Relaxed structures from a DFT study of a vacancy of Sn in free-standing monolayer SnSe (puckered)

They can include metastable forms and reference structures, such as a clean host or a free molecule. Learned potentials proposed many of the starting structures, and made any amorphous part.

A slab (Se50Sn49), relaxed in HSE06:
99
Lattice="20.9809 0 0 0 22.5508 0 0 0 19" pbc="T T F"
Se 2.056 2.771 7.787
Sn 16.784 0.006 8.141
Sn 20.955 4.634 8.118
Sn 4.245 22.505 8.052
Sn 8.417 0.028 8.203
Sn 12.599 0.05 8.176
Sn 0.021 0.066 8.182
Sn 16.816 4.512 8.174
Sn 12.601 4.57 8.201
Sn 0.015 9.041 8.183
Sn 4.152 9.031 8.224
Sn 8.329 9.05 8.236
Sn 12.602 9.062 8.221
Sn 16.795 9.07 8.213
Sn 4.185 13.548 8.214
Sn 8.385 13.52 8.209
Sn 12.578 13.566 8.23
Sn 16.779 13.583 8.203
Sn 20.97 13.574 8.206
Sn 4.208 18.027 8.178
Sn 8.387 18.035 8.212
Sn 12.58 18.025 8.158
Sn 0.012 18.109 8.201
Sn 16.787 18.105 8.197
Se 18.907 2.65 8.346
Sn 8.401 4.749 8.276
Se 14.646 16.154 8.343
Se 2.174 20.716 8.334
Se 18.865 20.674 8.303
Se 14.683 2.672 8.366
Se 10.453 2.756 8.405
Se 2.074 7.168 8.427
Se 6.251 7.154 8.429
Se 10.47 7.179 8.42
Se 14.692 7.189 8.394
Se 18.87 7.194 8.399
Se 10.473 11.639 8.411
Se 2.083 11.69 8.402
Se 6.275 11.664 8.418
Se 14.683 11.702 8.401
Se 18.865 11.707 8.394
Se 2.096 16.192 8.387
Se 6.309 16.153 8.394
Se 10.456 16.174 8.408
Se 18.91 16.242 8.393
Se 6.308 20.7 8.402
Se 10.474 20.721 8.369
Se 14.651 20.705 8.352
Se 6.262 2.786 8.534
Sn 3.838 3.132 9.473
Se 4.118 0.829 10.692
Se 20.929 0.247 10.825
Se 12.6 0.432 10.84
Se 16.781 0.384 10.809
Se 0.009 4.881 10.793
Se 16.799 4.893 10.84
Se 4.224 18.412 10.838
Se 12.569 18.427 10.819
Se 16.743 18.409 10.836
Se 8.494 0.371 10.873
Se 12.61 4.934 10.875
Se 8.386 4.986 10.945
Se 4.163 9.443 10.884
Se 8.349 9.394 10.909
Se 12.594 9.432 10.884
Se 16.779 9.45 10.877
Se 20.956 9.451 10.855
Se 4.181 13.94 10.88
Se 8.386 13.909 10.874
Se 12.576 13.929 10.888
Se 16.791 13.991 10.865
Se 20.968 13.966 10.868
Se 8.373 18.468 10.886
Se 0.075 18.555 10.864
Sn 18.968 2.182 11.011
Sn 14.736 2.289 11.028
Sn 14.715 15.903 11.02
Sn 10.526 20.316 11.038
Sn 14.721 20.277 11.023
Sn 2.139 20.381 11.005
Sn 19.029 20.559 11
Sn 10.594 2.334 11.051
Sn 18.916 6.738 11.058
Sn 1.956 6.825 11.083
Sn 10.546 6.84 11.09
Sn 14.747 6.79 11.055
Sn 6.287 6.854 11.073
Sn 2.069 11.318 11.069
Sn 6.263 11.297 11.086
Sn 10.485 11.307 11.067
Sn 14.693 11.317 11.067
Sn 18.873 11.33 11.055
Sn 2.095 15.83 11.055
Sn 6.289 15.795 11.063
Sn 10.496 15.769 11.077
Sn 18.873 15.86 11.057
Sn 6.296 20.276 11.057
Sn 6.584 2.258 11.212
Se 4.071 4.951 11.213

A slab (Se50Sn49), relaxed in HSE06:
99
Lattice="20.9809 0 0 0 22.5508 0 0 0 19" pbc="T T F"
Sn 12.588 13.555 7.941
Sn 12.589 18.056 7.945
Sn 8.385 13.542 7.966
Sn 16.792 13.542 7.967
Sn 0.007 13.579 8.031
Sn 4.189 13.578 8.03
Se 10.492 16.178 8.02
Se 14.686 16.178 8.019
Sn 8.37 18.124 8.021
Sn 16.807 18.123 8.023
Sn 12.589 0.064 8.112
Se 2.094 2.57 8.092
Sn 0.023 8.993 8.127
Sn 4.173 8.994 8.125
Sn 8.341 9.006 8.092
Sn 12.589 8.999 8.058
Sn 16.834 9.009 8.092
Se 10.471 11.642 8.1
Se 14.705 11.643 8.102
Se 6.272 16.228 8.148
Sn 0.007 18.149 8.117
Sn 4.188 18.15 8.117
Sn 8.359 0.047 8.164
Sn 16.82 0.048 8.166
Sn 8.329 4.518 8.22
Sn 16.848 4.516 8.222
Sn 12.588 4.555 8.166
Se 10.458 7.123 8.243
Se 14.719 7.123 8.243
Se 2.098 11.693 8.207
Se 6.275 11.674 8.173
Se 18.902 11.673 8.173
Se 2.098 16.238 8.219
Se 18.904 16.226 8.15
Se 10.486 20.726 8.179
Se 14.692 20.727 8.181
Se 6.21 2.591 8.345
Se 18.967 2.587 8.348
Se 10.463 2.678 8.306
Se 14.713 2.678 8.307
Sn 0.106 4.422 8.28
Sn 4.085 4.419 8.288
Se 2.1 7.099 8.346
Se 6.246 7.114 8.309
Se 18.928 7.118 8.309
Se 2.096 20.729 8.328
Se 6.271 20.732 8.26
Se 18.91 20.737 8.265
Sn 4.129 0.145 8.404
Sn 0.071 0.151 8.419
Se 8.414 13.948 10.635
Se 12.588 13.924 10.596
Se 16.762 13.947 10.636
Se 12.589 18.385 10.632
Se 12.588 9.433 10.705
Se 8.398 9.45 10.738
Se 16.778 9.451 10.739
Se 4.215 13.96 10.702
Se 20.962 13.96 10.703
Sn 10.484 15.879 10.691
Sn 14.693 15.877 10.69
Se 8.461 18.364 10.676
Se 16.715 18.364 10.677
Se 8.426 0.377 10.835
Se 12.588 0.406 10.777
Se 16.751 0.378 10.837
Se 12.588 4.944 10.821
Se -0.001 9.467 10.777
Se 4.198 9.468 10.776
Sn 6.294 11.344 10.845
Sn 18.883 11.343 10.844
Sn 10.495 11.35 10.773
Sn 14.681 11.351 10.774
Sn 6.32 15.862 10.803
Sn 18.857 15.861 10.805
Se 4.201 18.451 10.795
Se 20.976 18.45 10.795
Sn 10.476 20.26 10.838
Sn 14.702 20.261 10.84
Se 0.026 4.858 10.935
Se 4.168 4.856 10.941
Se 8.373 4.914 10.865
Se 16.804 4.914 10.866
Sn 10.459 6.814 10.93
Sn 14.717 6.814 10.929
Sn 2.098 11.352 10.873
Sn 2.098 15.848 10.871
Se 4.311 0.198 11.04
Sn 10.495 2.283 10.981
Sn 14.681 2.284 10.982
Sn 2.097 6.724 11.045
Sn 6.215 6.751 11
Sn 18.961 6.753 11.001
Sn 2.098 20.338 10.999
Sn 6.199 20.482 10.962
Sn 18.978 20.481 10.966
Se 20.866 0.199 11.052
Sn 6.233 2.173 11.055
Sn 18.943 2.175 11.059

A slab (Se50Sn49, net moment 2 μB), relaxed in HSE06:
99
Lattice="20.9809 0 0 0 22.5508 0 0 0 19" pbc="T T F"
Sn 8.378 0.006 8.109
Sn 12.589 0.026 8.089
Sn 16.799 0.006 8.11
Se 2.098 2.545 8.147
Sn 0.11 4.394 8.117
Sn 4.086 4.394 8.118
Sn 8.335 4.517 8.119
Sn 16.842 4.516 8.119
Sn 12.589 4.562 8.09
Sn 0.013 9.014 8.121
Sn 4.183 9.014 8.121
Sn 12.589 9.044 8.081
Sn 8.36 9.053 8.104
Sn 16.817 9.053 8.104
Sn 0.009 13.592 8.129
Sn 4.187 13.592 8.129
Sn 8.385 13.567 8.092
Sn 12.589 13.603 8.082
Sn 16.792 13.567 8.092
Se 10.492 16.143 8.147
Se 14.684 16.143 8.148
Sn 12.589 18.021 8.053
Sn 8.369 18.116 8.118
Sn 16.808 18.116 8.118
Se 6.265 2.584 8.245
Se 18.912 2.584 8.246
Se 10.48 2.673 8.202
Se 14.697 2.673 8.202
Se 2.098 7.116 8.235
Se 6.279 7.157 8.246
Se 10.475 7.158 8.214
Se 14.702 7.158 8.214
Se 18.898 7.157 8.246
Se 6.271 11.68 8.231
Se 10.471 11.677 8.194
Se 14.706 11.677 8.194
Se 18.906 11.68 8.231
Se 6.269 16.216 8.234
Se 18.908 16.216 8.234
Sn 0.005 18.143 8.168
Sn 4.192 18.143 8.168
Se 6.315 20.676 8.228
Se 10.506 20.679 8.201
Se 14.671 20.679 8.201
Se 18.862 20.676 8.228
Sn 0.055 0.123 8.267
Sn 4.14 0.123 8.266
Se 2.098 11.696 8.252
Se 2.098 16.224 8.273
Se 2.098 20.716 8.267
Se 12.589 9.43 10.742
Se 12.588 13.921 10.735
Se 12.588 18.378 10.731
Se 8.434 0.383 10.785
Se 12.589 0.421 10.754
Se 16.743 0.383 10.785
Se 0.007 4.857 10.79
Se 4.189 4.857 10.79
Se 8.38 4.893 10.782
Se 12.589 4.918 10.765
Se 16.798 4.893 10.781
Se 0.005 9.419 10.79
Se 4.191 9.419 10.79
Se 8.398 9.435 10.767
Se 16.78 9.436 10.767
Se 8.383 13.945 10.757
Se 16.794 13.945 10.757
Se -0.002 13.959 10.796
Se 4.198 13.959 10.796
Sn 10.472 15.865 10.832
Sn 14.705 15.865 10.832
Se 8.462 18.369 10.766
Se 16.715 18.369 10.767
Se 0.002 18.487 10.833
Se 4.194 18.487 10.833
Se 4.318 0.21 10.915
Se 20.858 0.209 10.915
Sn 6.241 2.19 10.934
Sn 18.936 2.19 10.934
Sn 10.494 2.305 10.871
Sn 14.683 2.305 10.871
Sn 2.098 6.697 10.916
Sn 6.218 6.742 10.92
Sn 18.959 6.742 10.92
Sn 10.459 6.797 10.883
Sn 14.718 6.797 10.883
Sn 2.098 11.307 10.919
Sn 6.29 11.308 10.901
Sn 10.497 11.34 10.866
Sn 14.681 11.34 10.866
Sn 18.887 11.308 10.901
Sn 2.098 15.856 10.939
Sn 6.303 15.862 10.903
Sn 18.874 15.862 10.903
Sn 10.478 20.263 10.872
Sn 14.699 20.263 10.872
Sn 2.098 20.397 10.947
Sn 6.197 20.514 10.931
Sn 18.98 20.514 10.931

A slab (Se50Sn49, charge -1, net moment 1 μB), relaxed in r2SCAN+rVV10:
99
Lattice="20.8404 0 0 0 22.4615 0 0 0 19" pbc="T T F"
Sn 8.335 0.011 8.02
Sn 12.502 0.037 8.028
Sn 16.669 0.012 8.015
Sn 12.502 17.945 7.991
Sn 8.321 18.033 8.047
Sn 16.684 18.031 8.045
Sn 0.043 0.107 8.105
Sn 4.123 0.106 8.108
Sn 0.131 4.359 8.144
Sn 4.033 4.356 8.145
Sn 8.278 4.529 8.101
Sn 16.724 4.53 8.097
Sn 12.501 4.561 8.075
Sn 0.014 8.988 8.119
Sn 4.151 8.986 8.121
Sn 8.301 9.022 8.119
Sn 12.5 9.031 8.097
Sn 16.702 9.024 8.116
Sn 0.008 13.536 8.098
Sn 4.158 13.538 8.1
Sn 8.324 13.515 8.071
Sn 12.5 13.547 8.09
Sn 16.679 13.512 8.069
Sn 4.17 18.05 8.057
Sn 20.835 18.051 8.054
Se 10.421 16.08 8.213
Se 14.583 16.08 8.212
Se 2.081 20.64 8.246
Se 6.284 20.597 8.196
Se 10.441 20.616 8.233
Se 14.564 20.616 8.231
Se 18.722 20.6 8.188
Se 6.235 2.617 8.322
Se 18.768 2.619 8.319
Se 10.41 2.692 8.263
Se 14.593 2.693 8.261
Se 2.082 7.105 8.333
Se 6.232 7.136 8.336
Se 18.773 7.139 8.333
Se 10.404 7.157 8.318
Se 14.598 7.159 8.316
Se 6.228 11.647 8.313
Se 10.404 11.64 8.288
Se 14.598 11.638 8.287
Se 18.776 11.645 8.311
Se 2.084 11.659 8.327
Se 6.238 16.148 8.268
Se 18.767 16.147 8.265
Se 2.082 16.16 8.283
Se 2.081 2.534 8.594
Se 8.372 0.375 10.697
Se 12.504 0.425 10.693
Se 16.635 0.375 10.693
Se 12.502 4.911 10.747
Se 8.315 13.916 10.725
Se 12.503 13.895 10.733
Se 16.689 13.914 10.723
Se 8.379 18.333 10.692
Se 12.506 18.326 10.658
Se 16.63 18.334 10.69
Se 4.17 18.429 10.715
Se 20.832 18.43 10.712
Se 4.255 0.223 10.761
Se 20.749 0.225 10.759
Se 0.001 4.863 10.796
Se 4.16 4.862 10.797
Se 8.32 4.892 10.764
Se 16.684 4.895 10.76
Se 0.004 9.408 10.778
Se 4.16 9.407 10.779
Se 8.332 9.422 10.773
Se 12.502 9.423 10.751
Se 16.671 9.422 10.77
Se 0.002 13.933 10.753
Se 4.161 13.936 10.755
Sn 10.418 2.285 10.917
Sn 14.589 2.284 10.915
Sn 2.08 15.82 10.949
Sn 6.254 15.822 10.939
Sn 10.398 15.814 10.897
Sn 14.61 15.816 10.896
Sn 18.75 15.819 10.935
Sn 10.408 20.192 10.896
Sn 14.602 20.195 10.893
Sn 2.081 20.326 10.915
Sn 6.152 20.437 10.882
Sn 18.851 20.439 10.875
Sn 6.194 2.157 10.982
Sn 18.81 2.161 10.979
Sn 2.081 6.69 11.009
Sn 6.185 6.725 11.005
Sn 18.817 6.727 11.003
Sn 10.39 6.769 10.981
Sn 14.614 6.771 10.978
Sn 2.082 11.278 10.994
Sn 6.243 11.281 10.983
Sn 10.42 11.308 10.961
Sn 14.584 11.307 10.96
Sn 18.76 11.282 10.981

A slab (Se50Sn49, charge -1, net moment 1 μB), relaxed in r2SCAN+rVV10:
99
Lattice="20.8404 0 0 0 22.4615 0 0 0 19" pbc="T T F"
Se 1.676 2.302 7.621
Sn 4.203 0.096 7.91
Sn 20.753 4.387 7.963
Sn 0.06 0.113 8.108
Sn 16.644 4.517 8.144
Sn 4.194 17.975 8.118
Sn 16.607 22.404 8.102
Sn 12.472 0.037 8.163
Sn 8.329 0.089 8.157
Sn 12.487 4.577 8.204
Sn 8.348 4.701 8.215
Sn 0.093 8.896 8.199
Sn 16.726 9.031 8.244
Sn 0.018 13.513 8.199
Sn 4.16 13.48 8.215
Sn 8.32 13.454 8.229
Sn 16.711 13.565 8.221
Sn 12.476 17.947 8.177
Sn 8.315 18.003 8.208
Sn 0.04 18.08 8.155
Sn 16.711 18.098 8.21
Se 18.657 2.583 8.325
Sn 4.141 8.906 8.252
Sn 8.269 9.007 8.28
Sn 12.531 9.088 8.256
Sn 12.528 13.563 8.262
Se 18.626 20.509 8.329
Se 2.171 20.726 8.257
Se 10.403 2.729 8.439
Se 14.549 2.688 8.399
Se 18.774 7.14 8.446
Se 18.769 11.663 8.448
Se 6.26 16.115 8.434
Se 14.523 16.083 8.407
Se 2.091 16.16 8.41
Se 18.82 16.235 8.439
Se 10.382 20.648 8.4
Se 14.495 20.576 8.407
Se 6.227 20.7 8.394
Se 6.349 2.791 8.453
Se 2.138 7.011 8.529
Se 10.451 7.236 8.525
Se 14.608 7.189 8.468
Se 2.08 11.64 8.477
Se 6.218 11.612 8.511
Se 10.408 11.613 8.478
Se 14.633 11.71 8.493
Se 10.343 16.118 8.483
Se 6.21 7.081 8.568
Sn 3.728 3.477 9.115
Se 3.942 1.069 10.441
Se 20.76 0.278 10.746
Se 0.081 4.671 10.668
Se 8.373 0.395 10.826
Se 12.491 0.43 10.822
Se 16.618 0.372 10.759
Se 16.694 4.865 10.814
Se 4.176 18.407 10.761
Se 12.441 18.36 10.835
Se 0.121 18.573 10.805
Se 12.525 4.931 10.876
Se 8.374 4.962 10.9
Se 0 9.387 10.851
Se 4.126 9.356 10.913
Se 8.322 9.407 10.935
Se 16.71 9.403 10.905
Se 12.562 9.456 10.92
Se 0.011 13.943 10.852
Se 4.147 13.918 10.871
Se 8.296 13.868 10.89
Se 12.475 13.887 10.917
Se 16.732 13.998 10.877
Se 16.594 18.315 10.86
Se 8.266 18.465 10.873
Sn 2.168 20.413 10.939
Sn 18.792 2.188 10.999
Sn 6.211 20.299 11.04
Sn 18.905 20.513 11.008
Sn 6.358 2.298 11.119
Sn 10.443 2.311 11.088
Sn 14.599 2.275 11.056
Sn 18.905 6.567 11.073
Sn 14.652 6.772 11.115
Sn 2.064 11.234 11.14
Sn 10.442 11.314 11.137
Sn 18.796 11.267 11.105
Sn 10.412 15.714 11.146
Sn 2.092 15.807 11.08
Sn 6.233 15.761 11.103
Sn 18.794 15.848 11.1
Sn 14.648 15.899 11.076
Sn 14.581 20.189 11.08
Sn 10.408 20.289 11.066
Sn 2.009 6.639 11.193
Sn 6.24 6.786 11.235
Sn 10.456 6.812 11.178
Sn 6.216 11.225 11.174
Sn 14.652 11.299 11.154
Se 4.169 4.923 11.379

A slab (Se50Sn49, charge -2), relaxed in r2SCAN+rVV10:
99
Lattice="20.8404 0 0 0 22.4615 0 0 0 19" pbc="T T F"
Sn 0.101 4.356 8.017
Sn 4.068 4.357 8.017
Sn 12.504 17.938 8.025
Sn 8.338 22.45 8.048
Sn 12.505 0.016 8.065
Se 2.085 2.505 8.058
Sn 8.29 4.505 8.072
Sn 16.72 4.505 8.072
Sn 12.505 4.553 8.067
Sn 0.017 8.978 8.066
Sn 4.153 8.979 8.066
Sn 8.297 9.03 8.088
Sn 12.505 9.044 8.074
Sn 16.713 9.03 8.089
Sn 0.012 13.546 8.085
Sn 4.158 13.546 8.084
Sn 8.324 13.53 8.066
Sn 16.685 13.53 8.066
Sn 12.506 13.568 8.079
Sn 0.002 18.081 8.096
Sn 4.168 18.08 8.096
Sn 8.311 18.055 8.084
Sn 16.699 18.055 8.083
Sn 16.672 22.45 8.05
Sn 0.062 0.137 8.17
Sn 4.107 0.137 8.167
Se 6.258 2.597 8.305
Se 18.752 2.596 8.306
Se 10.423 2.691 8.301
Se 14.587 2.69 8.302
Se 2.085 7.113 8.298
Se 6.238 7.149 8.321
Se 18.772 7.149 8.322
Se 10.411 7.179 8.305
Se 14.6 7.179 8.305
Se 2.085 11.674 8.319
Se 6.225 11.665 8.313
Se 10.399 11.662 8.297
Se 14.612 11.662 8.297
Se 18.785 11.665 8.313
Se 10.418 16.089 8.264
Se 14.59 16.088 8.262
Se 2.085 16.191 8.321
Se 6.229 16.175 8.306
Se 18.782 16.176 8.305
Se 6.302 20.591 8.283
Se 10.453 20.603 8.302
Se 14.558 20.602 8.302
Se 18.708 20.592 8.286
Se 2.085 20.655 8.316
Se 8.385 0.391 10.709
Se 12.504 0.435 10.715
Se 16.625 0.391 10.71
Se 0.034 4.788 10.697
Se 4.137 4.79 10.697
Se 8.323 4.905 10.724
Se 12.505 4.942 10.725
Se 16.688 4.904 10.724
Se 0.015 9.398 10.724
Se 4.155 9.398 10.724
Se 8.323 9.421 10.742
Se 12.505 9.434 10.728
Se 16.686 9.422 10.743
Se 0.011 13.937 10.741
Se 4.158 13.938 10.741
Se 8.306 13.916 10.722
Se 12.505 13.894 10.727
Se 16.704 13.917 10.721
Se 8.372 18.339 10.726
Se 12.504 18.32 10.686
Se 16.635 18.334 10.725
Se 4.169 18.448 10.75
Se 4.247 0.269 10.814
Se 20.762 0.267 10.816
Se 0.001 18.449 10.75
Sn 10.397 15.805 10.936
Sn 14.615 15.807 10.934
Sn 6.197 2.177 10.977
Sn 18.813 2.177 10.978
Sn 10.42 2.285 10.958
Sn 14.589 2.284 10.959
Sn 2.085 6.627 10.96
Sn 6.15 6.675 10.973
Sn 18.862 6.673 10.973
Sn 10.385 6.783 10.96
Sn 14.626 6.783 10.96
Sn 2.085 11.258 10.974
Sn 6.23 11.266 10.97
Sn 10.414 11.305 10.954
Sn 14.597 11.306 10.955
Sn 18.781 11.266 10.97
Sn 2.085 15.815 10.975
Sn 6.251 15.815 10.965
Sn 18.759 15.815 10.964
Sn 10.405 20.179 10.961
Sn 14.604 20.176 10.962
Sn 2.085 20.342 10.983
Sn 6.144 20.451 10.968
Sn 18.867 20.453 10.971

A slab (Se50Sn49, charge -2), relaxed in HSE06:
99
Lattice="20.9809 0 0 0 22.5508 0 0 0 19" pbc="T T F"
Se 2.099 2.519 8.026
Sn 4.095 4.366 8.049
Sn 12.589 -0.001 8.111
Sn 0.102 4.365 8.051
Sn 8.344 4.506 8.117
Sn 16.834 4.506 8.118
Sn 12.589 4.557 8.11
Sn 0.017 9.001 8.104
Sn 4.181 9.001 8.103
Sn 8.358 9.053 8.121
Sn 12.589 9.059 8.11
Sn 16.821 9.054 8.121
Sn 0.013 13.585 8.124
Sn 4.186 13.585 8.124
Sn 8.382 13.563 8.101
Sn 12.59 13.604 8.11
Sn 16.797 13.564 8.1
Sn 12.589 17.988 8.064
Sn 0.001 18.142 8.148
Sn 4.197 18.142 8.149
Sn 8.369 18.11 8.127
Sn 16.81 18.11 8.126
Sn 8.394 22.527 8.101
Sn 16.784 22.526 8.101
Sn 0.064 0.124 8.221
Sn 4.133 0.124 8.219
Se 10.49 16.132 8.227
Se 14.687 16.131 8.226
Se 6.297 2.59 8.294
Se 18.881 2.589 8.294
Se 10.493 2.687 8.281
Se 14.686 2.687 8.28
Se 2.099 7.128 8.276
Se 6.285 7.17 8.291
Se 10.482 7.19 8.282
Se 14.698 7.19 8.281
Se 18.894 7.17 8.293
Se 2.099 11.707 8.29
Se 6.266 11.694 8.282
Se 10.467 11.69 8.263
Se 14.711 11.691 8.263
Se 18.913 11.694 8.282
Se 2.099 16.245 8.298
Se 6.268 16.227 8.28
Se 18.911 16.227 8.279
Se 2.098 20.727 8.307
Se 6.341 20.664 8.268
Se 10.522 20.668 8.28
Se 14.656 20.667 8.279
Se 18.837 20.664 8.268
Se 0.024 4.817 10.727
Se 4.174 4.818 10.724
Se 12.589 18.364 10.728
Se 8.443 0.377 10.762
Se 12.589 0.424 10.759
Se 16.734 0.376 10.761
Se 8.379 4.913 10.767
Se 12.59 4.947 10.768
Se 16.8 4.913 10.767
Se 0.014 9.423 10.761
Se 4.184 9.423 10.76
Se 8.383 9.447 10.774
Se 16.796 9.447 10.775
Se 12.59 9.458 10.761
Se 12.589 13.923 10.756
Se 0.011 13.976 10.779
Se 4.187 13.976 10.779
Se 8.36 13.951 10.755
Se 16.818 13.952 10.755
Se 8.451 18.371 10.767
Se 16.727 18.37 10.766
Se 0.004 18.506 10.802
Se 4.193 18.506 10.803
Se 4.308 0.228 10.867
Se 20.869 0.227 10.869
Sn 10.493 2.281 10.937
Sn 14.685 2.281 10.936
Sn 2.1 6.648 10.938
Sn 6.195 6.702 10.944
Sn 18.984 6.702 10.945
Sn 10.456 6.797 10.937
Sn 14.723 6.797 10.936
Sn 2.099 11.29 10.944
Sn 6.276 11.297 10.938
Sn 10.487 11.339 10.921
Sn 14.692 11.339 10.921
Sn 18.903 11.298 10.939
Sn 10.466 15.849 10.899
Sn 6.296 15.859 10.937
Sn 14.713 15.85 10.898
Sn 18.883 15.86 10.936
Sn 10.479 20.231 10.937
Sn 14.699 20.231 10.936
Sn 6.247 2.17 10.965
Sn 18.929 2.17 10.965
Sn 2.099 15.862 10.95
Sn 2.099 20.4 10.974
Sn 6.185 20.522 10.953
Sn 18.993 20.522 10.953

A slab (Se50Sn49, charge +1, net moment 1 μB), relaxed in HSE06:
99
Lattice="20.9809 0 0 0 22.5508 0 0 0 19" pbc="T T F"
Se 18.827 20.753 7.742
Sn 16.684 0.152 8.001
Sn 0.062 17.938 7.963
Se 6.331 20.696 8.032
Sn 8.42 0.063 8.082
Sn 12.539 0.086 8.104
Sn 4.237 18.055 8.119
Sn 16.812 18.126 8.147
Sn 4.15 0.137 8.195
Sn 12.549 4.598 8.239
Sn 0.003 13.474 8.241
Sn 8.411 18.076 8.161
Sn 12.614 18.098 8.198
Sn 0.153 0.247 8.29
Sn 8.309 4.567 8.287
Sn 16.829 4.587 8.266
Sn 0.022 8.983 8.329
Sn 4.175 8.99 8.336
Sn 8.333 9.007 8.325
Sn 12.581 9.006 8.322
Sn 16.825 8.998 8.325
Sn 4.213 13.5 8.256
Sn 8.424 13.54 8.274
Sn 16.771 13.504 8.251
Sn 12.604 13.567 8.323
Se 10.489 20.721 8.32
Se 2.094 20.781 8.341
Se 14.667 20.77 8.291
Se 18.921 2.637 8.428
Se 10.457 2.689 8.387
Se 14.666 2.727 8.351
Sn 0.186 4.327 8.409
Sn 3.985 4.297 8.428
Se 2.137 16.149 8.355
Se 6.297 16.192 8.388
Se 10.528 16.211 8.412
Se 18.881 16.208 8.351
Se 6.235 2.635 8.472
Se 6.275 7.119 8.539
Se 10.454 7.144 8.51
Se 14.703 7.114 8.506
Se 18.892 7.123 8.532
Se 2.103 11.638 8.496
Se 18.873 11.647 8.501
Se 6.323 11.676 8.52
Se 10.541 11.687 8.524
Se 14.665 11.66 8.514
Se 14.754 16.274 8.51
Se 2.107 7.142 8.579
Se 2.042 2.363 9.042
Sn 19.109 20.262 10.192
Se -0.002 18.523 10.641
Sn 6.245 20.44 10.637
Se 16.717 0.408 10.69
Se 8.368 0.33 10.785
Se 12.574 0.399 10.786
Se 8.368 18.511 10.837
Se 4.251 18.557 10.789
Se 12.621 18.55 10.849
Se 17.056 18.855 10.849
Se 4.457 0.038 10.884
Se 12.564 4.866 10.926
Se 0.01 13.964 10.899
Se 4.188 13.971 10.919
Se 8.418 14.006 10.927
Se 16.8 13.959 10.909
Sn 10.435 2.275 11.031
Sn 14.654 2.313 11.006
Se 8.368 4.835 10.965
Se 16.811 4.813 10.953
Se 4.186 4.852 11.049
Se 20.976 4.874 11.04
Se 4.218 9.426 11.002
Se 8.405 9.422 10.99
Se 12.593 9.38 10.989
Se 16.772 9.41 10.988
Se 20.972 9.406 10.995
Se 12.615 14.029 10.994
Sn 2.117 15.79 11.03
Sn 18.9 15.826 11.042
Sn 10.487 20.378 11.005
Sn 2.169 20.468 11.005
Sn 14.608 20.575 10.972
Se 20.395 22.335 10.988
Sn 6.278 2.181 11.125
Sn 18.752 2.232 11.071
Sn 6.315 15.862 11.075
Sn 10.482 15.914 11.082
Sn 6.221 6.708 11.213
Sn 10.446 6.734 11.174
Sn 14.692 6.712 11.164
Sn 18.945 6.723 11.206
Sn 2.101 11.265 11.175
Sn 6.309 11.286 11.192
Sn 10.498 11.265 11.189
Sn 14.69 11.267 11.181
Sn 18.874 11.265 11.18
Sn 14.705 15.822 11.158
Sn 2.089 6.703 11.258

A slab (Se50Sn49, charge +2), relaxed in HSE06:
99
Lattice="20.9809 0 0 0 22.5508 0 0 0 19" pbc="T T F"
Se 6.337 20.733 7.713
Se 18.844 20.746 7.721
Sn 0.022 17.909 7.92
Sn 4.169 17.908 7.921
Sn 8.467 0.14 7.959
Sn 12.581 0.102 8.038
Sn 16.683 0.161 7.97
Sn 8.386 18.125 8.145
Sn 16.783 18.113 8.145
Sn 8.323 4.596 8.243
Sn 12.578 4.625 8.166
Sn 16.843 4.599 8.239
Sn 4.211 13.446 8.225
Sn 20.962 13.445 8.222
Sn 12.582 18.141 8.237
Sn 0.098 0.225 8.262
Sn 4.047 0.26 8.261
Se 10.489 2.727 8.323
Se 14.68 2.725 8.317
Sn 0.025 8.981 8.324
Sn 4.173 8.981 8.325
Sn 8.327 8.998 8.309
Sn 12.585 8.999 8.316
Sn 16.846 8.991 8.301
Sn 8.43 13.517 8.276
Sn 16.745 13.513 8.27
Sn 12.588 13.564 8.345
Se 2.096 16.082 8.306
Se 2.088 20.817 8.314
Se 10.487 20.76 8.281
Se 14.683 20.772 8.284
Se 6.226 2.651 8.43
Se 18.949 2.657 8.429
Sn 0.225 4.299 8.44
Se 6.304 16.191 8.359
Se 18.867 16.188 8.359
Sn 3.972 4.306 8.451
Se 6.274 7.105 8.541
Se 10.446 7.125 8.497
Se 14.726 7.119 8.496
Se 18.905 7.101 8.528
Se 2.096 11.614 8.504
Se 6.333 11.655 8.535
Se 18.842 11.651 8.529
Se 2.098 7.15 8.602
Se 10.545 11.672 8.553
Se 14.63 11.669 8.551
Se 10.459 16.297 8.561
Se 14.719 16.299 8.558
Se 2.111 2.289 9.17
Sn 6.071 20.263 10.169
Sn 19.097 20.253 10.175
Se 0.003 18.518 10.605
Se 4.186 18.525 10.602
Se 8.432 0.418 10.655
Se 12.582 0.394 10.728
Se 16.736 0.428 10.661
Se 8.106 18.848 10.844
Se 17.055 18.844 10.843
Se 8.354 4.791 10.938
Se 16.818 4.79 10.935
Se 12.585 4.878 10.862
Se 0.005 13.948 10.888
Se 4.186 13.95 10.891
Se 8.401 13.983 10.937
Se 16.774 13.978 10.932
Se 12.587 18.639 10.874
Sn 10.472 2.331 10.977
Sn 14.69 2.338 10.976
Se 12.588 9.336 10.994
Se 4.218 9.402 10.998
Se 8.409 9.4 10.983
Se 16.77 9.391 10.974
Se 20.955 9.401 10.997
Se 12.592 14.042 11.032
Sn 2.096 15.75 10.997
Sn 2.089 20.488 10.97
Sn 10.55 20.601 10.977
Sn 14.614 20.604 10.981
Se 4.765 22.323 10.962
Se 20.395 22.318 10.966
Sn 6.412 2.255 11.077
Sn 18.75 2.271 11.076
Se 0.012 4.861 11.054
Se 4.189 4.868 11.068
Sn 6.283 15.826 11.058
Sn 18.889 15.819 11.058
Sn 6.224 6.713 11.218
Sn 10.466 6.718 11.157
Sn 14.699 6.718 11.155
Sn 18.954 6.708 11.205
Sn 2.096 11.238 11.188
Sn 10.494 11.231 11.217
Sn 14.685 11.225 11.214
Sn 6.312 11.256 11.213
Sn 18.86 11.254 11.207
Sn 10.487 15.85 11.207
Sn 14.695 15.851 11.207
Sn 2.099 6.716 11.287
